Relaxed structures: amorphous SiO2/HfO2 with an oxide layer of 75% W and 25% Te

Each slab has the added oxide between SiO2 below and HfO2 above. Learned potentials melted, quenched and relaxed it. DFT then relaxed only its middle, for up to 12 steps.

A slab (Hf24O118Si24Te2W6), relaxed in r2SCAN:
174
Lattice="10.5 0 0 0 10.5 0 0 0 31" pbc="T T F"
O 8.124 0.929 5.385
O 7.974 6.078 5.529
O 9.106 3.44 5.585
O 7.489 8.835 5.602
O 5.513 0.102 5.698
O 0.269 1.223 5.657
Si 9.298 1.867 6.023
Si 7.098 10.354 6.047
O 2.879 0.58 6.197
O 4.642 2.486 6.29
Si 8.251 4.642 6.308
O 5.643 7.14 6.322
Si 7.268 7.373 6.282
O 6.774 4.021 6.507
O 4.247 4.987 6.544
O 1.047 9.253 6.462
Si 1.318 0.357 6.577
Si 4.408 0.924 6.582
O 2.831 7.26 6.641
Si 5.257 3.793 6.976
Si 4.265 6.544 6.964
Si 1.547 7.996 7.368
O 9.171 1.807 7.643
O 7.22 0.104 7.659
O 9.016 5.047 7.697
O 0.276 7.023 7.65
O 8.074 7.434 7.716
O 1.049 0.831 8.114
O 4.71 0.629 8.171
Si 9.333 6.546 8.271
O 5.75 8.758 8.475
O 5.366 3.629 8.589
O 4.401 6.579 8.586
Si 6.03 10.327 8.712
Si 10.263 1.562 8.796
O 2.059 8.61 8.775
O 2.837 3.448 9.149
O 0.237 2.918 9.498
Si 5.13 7.683 9.486
Si 4.335 3.651 9.806
O 9.592 0.552 9.88
O 9.394 6.573 9.894
Si 1.62 3.267 10.243
O 6.332 0.103 10.254
Si 2.506 8.629 10.317
O 6.285 7.063 10.403
O 4.105 8.474 10.446
O 4.886 2.478 10.781
O 4.302 4.955 10.795
O 1.341 4.665 10.966
O 1.903 7.292 10.956
O 2.115 10 11.039
O 9.78 8.777 11.245
O 2.018 2.124 11.323
Si 9.536 10.377 11.349
Si 9.45 7.196 11.404
Si 1.558 5.999 11.831
Si 6.54 10.39 11.845
Si 6.471 7.319 11.995
O 8.12 0.147 12.082
Si 1.734 0.696 12.068
O 7.14 3.149 12.144
Si 5.586 2.584 12.234
O 8.05 7.024 12.205
O 0.128 0.592 12.285
O 0.044 6.391 12.335
O 6.179 8.89 12.336
Si 4.32 5.184 12.423
O 5.721 1.022 12.693
O 2.813 5.681 12.837
O 5.428 6.332 12.755
O 4.751 3.726 13.06
Te 8.547 3.622 13.363
O 2.471 0.554 13.476
O 7.761 5.091 14.144
O 7.999 2.713 14.902
O 1.345 2.537 14.978
O 9.309 0.467 15.08
Te 7.988 9.584 15.132
W 2.208 1.095 15.342
O 6.083 8.321 15.45
O 1.258 9.858 15.627
O 3.914 1.41 15.683
Hf 6.949 4.425 16.032
O 5.077 4.572 16.023
O 8.953 8.419 16.307
O 7.182 0.116 16.518
O 0.777 7.341 16.512
Hf 8.647 1.554 16.72
O 7.088 6.268 16.866
W 0.43 8.936 16.994
O 4.216 6.946 17.129
W 5.408 8.251 17.081
O 1.853 4.922 17.202
O 4.458 9.732 17.246
O 1.992 1.216 17.26
O 7.398 3.025 17.297
O 9.527 5.513 17.497
Hf 3.863 4.897 17.602
O 9.949 0.235 17.705
O 10.128 2.838 17.678
Hf 3.991 1.155 18.016
O 4.169 3.039 18.04
W 8.403 6.783 18.089
W 0.599 4.277 18.313
O 1.652 9.152 18.285
O 6.716 8.247 18.373
O 9.541 8.097 18.707
Hf 0.75 1.168 18.991
O 1.655 3.179 19.203
O 4.114 5.405 19.494
O 2.725 0.733 19.645
O 5.219 0.81 19.598
O 7.881 6.009 19.588
O 8.023 10.226 19.74
O 0.284 5.316 19.757
O 4.353 8.669 19.93
O 0.356 9.908 20.206
Hf 2.491 9.133 20.346
Hf 6.05 9.602 20.298
O 10.239 2.012 20.513
W 9.202 9.277 20.694
O 1.935 7.393 20.947
O 7.339 8.223 21.155
O 4.682 3.058 21.252
Hf 4.128 4.859 21.335
O 9.609 7.552 21.441
Hf 4.038 1.216 21.49
Hf 0.625 6.18 21.603
Hf 7.731 6.331 21.676
O 2.294 2.228 21.921
O 5.951 5.441 22.015
O 2.634 10.126 22.046
O 5.592 10.406 22.044
O 2.143 4.878 22.097
O 9.347 5.032 22.135
Hf 0.545 2.585 22.152
O 9.196 10.227 22.155
O 0.572 1.157 23.762
O 4.071 1.164 23.759
O 7.572 1.164 23.761
O 0.575 6.407 23.766
O 4.072 6.415 23.764
O 7.571 6.416 23.766
O 0.572 9.131 23.947
O 0.574 3.881 23.957
O 4.073 3.889 23.96
O 7.576 3.89 23.954
O 4.073 9.137 23.961
O 7.571 9.138 23.959
Hf 2.322 5.002 24.249
Hf 5.824 5.006 24.245
Hf 9.326 5.004 24.248
Hf 2.321 10.251 24.241
Hf 5.822 10.254 24.246
Hf 9.323 10.253 24.242
Hf 0.572 2.413 25.347
Hf 4.071 2.416 25.345
Hf 7.573 2.42 25.343
Hf 0.572 7.668 25.346
Hf 4.072 7.666 25.35
Hf 7.572 7.67 25.351
O 2.321 1.121 25.713
O 5.819 1.126 25.716
O 9.321 1.123 25.714
O 2.325 6.374 25.72
O 5.82 6.375 25.718
O 9.323 6.375 25.719
O 2.32 3.563 25.777
O 5.825 3.566 25.769
O 9.323 3.565 25.774
O 2.317 8.816 25.772
O 5.823 8.817 25.778
O 9.326 8.818 25.77

A slab (Hf24O118Si24Te2W6), relaxed in r2SCAN:
174
Lattice="10.5 0 0 0 10.5 0 0 0 31" pbc="T T F"
O 7.371 4.934 5.507
O 4.651 5.591 5.479
O 9.384 2.866 5.749
O 2.756 3.813 5.715
O 6.246 7.569 5.694
O 1.428 1.684 5.754
O 9.777 0.232 6.019
Si 6.162 5.963 5.996
O 4.251 1.66 6.181
Si 10.389 1.69 6.323
Si 8.045 3.649 6.335
Si 3.29 5.213 6.298
O 2.093 6.323 6.31
O 6.211 10.37 6.32
Si 2.782 2.344 6.403
O 6.855 2.518 6.359
O 8.3 8.687 6.467
Si 6.706 8.83 6.64
O 0.492 8.458 6.657
Si 5.757 1.38 6.794
Si 9.676 9.382 6.902
Si 1.117 7.121 7.349
O 6.214 5.723 7.602
O 8.59 4.231 7.775
O 3.717 4.89 7.828
O 10.267 6.33 7.835
O 10.495 1.789 7.954
O 2.528 2.356 8.022
O 6.161 8.542 8.137
O 5.701 1.542 8.407
O 9.468 9.701 8.473
O 0.676 4.146 8.639
Si 9.78 4.975 8.601
Si 5.046 5.304 8.634
O 2.06 7.514 8.62
Si 1.121 2.605 8.796
O 5.501 4.005 9.489
O 4.806 6.639 9.516
Si 5.619 8.045 9.549
Si 5.811 2.435 9.764
Si 9.938 9.789 10
O 7.363 2.177 10.133
Si 1.697 7.939 10.144
O 4.718 9.265 10.112
O 0.995 9.407 10.09
O 9.335 5.186 10.156
O 1.263 2.236 10.355
O 9.508 0.728 10.596
O 0.837 6.701 10.618
O 6.815 7.815 10.595
O 9.188 8.689 10.921
O 4.971 1.976 11.078
Si 8.067 1.197 11.181
Si 10.408 5.628 11.315
O 2.815 8.078 11.29
Si 7.696 8.754 11.543
Si 3.933 9.207 11.524
O 7.244 10.323 11.534
O 0.794 4.376 11.82
O 3.338 0.138 11.911
Si 1.311 2.842 11.869
Si 4.008 1.565 12.331
O 2.825 2.682 12.41
O 8.251 2.116 12.485
O 9.748 6.374 12.564
O 4.978 8.617 12.642
O 0.344 2.069 12.919
O 7.772 8.085 13.023
Si 9.391 2.153 13.609
Si 9.144 7.423 13.619
O 4.723 1.334 13.781
O 10.088 8.702 14.043
O 9.201 3.609 14.366
Te 4.869 8.291 14.523
O 9.056 0.885 14.564
O 8.736 6.393 14.81
O 3.485 9.502 14.788
O 6.011 9.684 15.072
O 6.583 4.845 15.189
W 8.232 4.705 15.532
O 0.961 0.495 15.59
W 4.603 0.599 15.617
O 2.855 6.006 15.625
Te 9.928 9.979 15.558
O 3.125 1.698 15.802
O 5.87 1.581 16.445
O 0.261 7.779 16.525
O 7.96 3.086 16.614
O 8.835 5.438 17.135
O 4.263 10.184 17.184
W 1.933 1.578 17.317
W 3.029 6.009 17.334
O 8.085 0.274 17.466
O 4.156 7.434 17.557
O 4.04 4.555 17.651
W 7.331 1.863 17.839
O 0.973 3.016 17.783
O 1.153 5.776 17.838
W 9.858 6.976 17.774
O 8.415 8.055 17.815
O 1.167 0.175 18.116
O 3.254 1.842 18.404
O 8.678 2.295 19.009
Hf 4.242 9.022 18.964
O 6.327 3.055 19.06
O 6.445 0.536 19.229
O 10.441 7.898 19.284
O 2.442 8.137 19.308
O 6.16 8.377 19.288
Hf 7.867 9.495 19.3
O 9.612 5.616 19.453
O 2.937 5.67 19.545
Hf 1.053 4.451 19.572
O 6.336 5.468 19.701
Hf 4.521 4.339 19.814
O 9.686 10.377 19.788
Hf 1.113 9.604 19.931
O 3.011 10.409 19.919
Hf 8.069 4.239 20.001
O 2.493 3.306 20.265
O 10.206 3.369 20.545
O 8.116 8.079 20.837
Hf 9.575 1.536 21.02
Hf 6.246 7.045 20.964
O 4.452 8.087 20.957
Hf 3.039 1.536 21.076
Hf 6.275 1.558 21.052
O 4.714 2.846 21.121
Hf 2.738 7.028 21.066
Hf 9.823 6.965 21.104
O 1.044 0.714 21.41
O 7.837 2.875 21.396
O 1.028 5.639 21.378
O 7.905 0.303 21.494
O 4.524 5.598 21.508
O 1.018 8.254 21.503
O 4.696 0.398 21.617
O 8.135 5.616 21.554
O 2.797 1.534 23.182
O 6.292 1.532 23.176
O 9.801 1.535 23.174
O 2.798 6.782 23.178
O 6.295 6.783 23.178
O 9.798 6.786 23.176
O 2.796 4.26 23.372
O 6.293 4.261 23.367
O 9.794 4.263 23.369
O 2.798 9.509 23.37
O 6.294 9.511 23.374
O 9.797 9.515 23.37
Hf 1.048 0.131 23.663
Hf 4.545 0.13 23.667
Hf 8.045 0.129 23.661
Hf 1.044 5.38 23.662
Hf 4.544 5.381 23.663
Hf 8.044 5.38 23.662
Hf 2.795 2.796 24.764
Hf 6.293 2.795 24.757
Hf 9.795 2.794 24.757
Hf 2.795 8.045 24.761
Hf 6.295 8.044 24.762
Hf 9.796 8.047 24.758
O 1.045 1.506 25.133
O 4.546 1.506 25.136
O 8.046 1.505 25.127
O 1.046 6.757 25.13
O 4.545 6.755 25.134
O 8.047 6.756 25.13
O 1.043 3.946 25.187
O 4.545 3.948 25.189
O 8.042 3.945 25.183
O 1.046 9.198 25.188
O 4.544 9.197 25.194
O 8.046 9.196 25.187

A slab (Hf24O118Si24Te2W6), relaxed in r2SCAN:
174
Lattice="10.5 0 0 0 10.5 0 0 0 31" pbc="T T F"
O 0.847 8.879 5.338
O 0.932 1.259 5.554
O 0.265 6.257 5.665
O 2.784 7.264 5.68
Si 1.23 7.497 6.108
Si 0.783 10.255 6.189
O 1.045 3.868 6.259
O 8.918 4.305 6.327
O 5.348 8.243 6.29
O 4.71 5.647 6.418
Si 4.135 7.156 6.537
Si 10.377 4.962 6.572
Si 1.398 2.364 6.683
O 9.794 10.191 6.785
O 8.168 1.87 6.909
O 2.973 2.084 6.984
O 4.761 0.127 7.074
O 6.418 3.913 7.105
O 2.071 10.156 7.207
Si 7.937 3.423 7.282
O 7.31 9.97 7.29
Si 5.804 9.42 7.358
Si 8.584 0.428 7.532
Si 3.33 0.616 7.614
Si 5.347 4.935 7.734
O 1.03 7.616 7.738
O 0.608 2.029 8.064
O 10.328 5.417 8.134
O 3.703 7.353 8.096
O 4.253 4.157 8.643
O 5.888 6.121 8.756
O 8.192 3.64 8.855
Si 0.256 6.779 8.903
O 5.713 8.797 8.862
O 9.165 0.664 9.054
O 3.46 0.611 9.221
Si 4.938 7.411 9.152
Si 0.009 1.448 9.454
O 9.475 7.435 9.691
O 1.355 6.447 10.046
O 2.486 2.808 10.132
Si 3.786 3.764 10.105
O 1.104 0.592 10.291
Si 2.592 1.22 10.425
O 10.08 2.643 10.421
Si 8.692 3.44 10.391
O 4.438 7.541 10.641
O 5.038 2.95 10.672
O 3.39 5.042 10.985
O 7.555 2.627 11.207
Si 8.828 7.581 11.197
O 9.046 4.76 11.255
Si 2.058 5.868 11.375
O 7.356 6.9 11.43
O 8.629 9.146 11.551
Si 6.147 3.107 11.819
O 3.297 1.01 11.867
O 1.046 4.924 12.2
Si 4.095 7.672 12.198
O 6.236 4.633 12.267
O 9.848 6.91 12.294
O 2.601 7.055 12.349
O 6.368 10.285 12.345
Si 10 5.288 12.471
Si 6.598 6.148 12.671
O 4.059 9.187 12.706
Si 7.862 9.782 12.841
W 4.725 0.457 12.95
O 5.604 2.137 12.989
O 5.215 6.891 13.03
O 8.772 0.502 13.475
O 9.607 4.739 13.936
O 7.478 6.118 13.997
O 7.686 8.909 14.16
O 4.295 0.558 14.593
Te 1.441 8.674 14.717
Si 8.475 5.297 14.972
W 8.605 0.039 15.35
O 10.21 9.185 15.35
O 7.008 0.779 15.636
O 7.607 4.081 15.653
O 1.098 7.095 15.657
O 9.68 1.217 15.944
O 5.16 5.572 15.999
O 2.261 9.738 16.037
O 4.971 2.751 16.2
O 8.967 6.247 16.151
O 5.264 9.29 16.33
W 5.978 4.173 16.579
Te 6.534 7.953 16.571
Hf 5.261 0.777 16.787
O 8.25 9.096 16.803
Hf 9.957 7.728 17.096
O 3.479 0.661 17.74
W 1.985 10.178 17.943
O 1.181 8.457 18.07
O 0.725 0.844 18.184
O 6.171 4.378 18.31
O 6.212 1.009 18.37
O 6.254 7.748 18.36
O 0.297 4.35 18.741
O 9.553 7.412 18.928
O 2.272 9.967 19.763
O 2.047 5.992 19.91
O 9.628 2.216 20.119
O 4.735 2.707 20.198
O 1.813 2.775 20.238
O 4.79 6.174 20.186
Hf 0.617 7.836 20.232
O 4.839 9.649 20.168
O 7.336 9.735 20.23
O 7.264 2.722 20.301
W 0.95 4.526 20.329
O 7.27 6.112 20.287
O 10.242 9.721 20.304
Hf 6.114 0.917 20.38
Hf 6.129 7.948 20.405
Hf 0.775 0.976 20.493
Hf 6.074 4.443 20.486
O 10.338 6.02 20.877
O 2.288 7.993 21.519
W 8.681 2.62 21.607
Hf 3.452 6.243 21.613
Hf 3.517 9.674 21.645
Hf 3.428 2.684 21.674
Hf 8.724 9.68 21.685
O 2.302 0.877 21.848
Hf 8.57 6.279 21.773
O 10.251 3.86 21.912
O 2.398 4.496 21.876
O 7.638 1.05 21.989
O 7.76 4.309 21.979
O 7.503 7.986 21.972
O 4.85 0.908 22.106
O 4.923 4.434 22.148
O 4.809 7.934 22.123
O 10.021 8.011 22.102
O 10.075 1.006 22.171
O 3.715 2.672 23.779
O 8.962 2.67 23.776
O 3.71 6.164 23.782
O 8.96 6.164 23.783
O 3.714 9.663 23.783
O 8.962 9.661 23.781
O 0.988 2.667 23.976
O 6.239 2.665 23.971
O 0.986 6.166 23.985
O 6.237 6.164 23.979
O 0.988 9.663 23.979
O 6.238 9.664 23.976
Hf 5.126 0.915 24.265
Hf 10.376 0.915 24.263
Hf 5.122 4.415 24.264
Hf 10.373 4.415 24.268
Hf 5.123 7.913 24.266
Hf 10.373 7.915 24.272
Hf 2.46 2.666 25.363
Hf 7.71 2.666 25.36
Hf 2.459 6.164 25.368
Hf 7.708 6.163 25.366
Hf 2.459 9.663 25.367
Hf 7.708 9.663 25.364
O 3.753 0.917 25.735
O 9.002 0.917 25.73
O 3.751 4.415 25.738
O 9.002 4.414 25.74
O 3.75 7.914 25.736
O 9 7.915 25.742
O 1.313 0.916 25.79
O 6.563 0.917 25.789
O 1.31 4.413 25.795
O 6.56 4.414 25.789
O 1.31 7.917 25.799
O 6.56 7.915 25.792
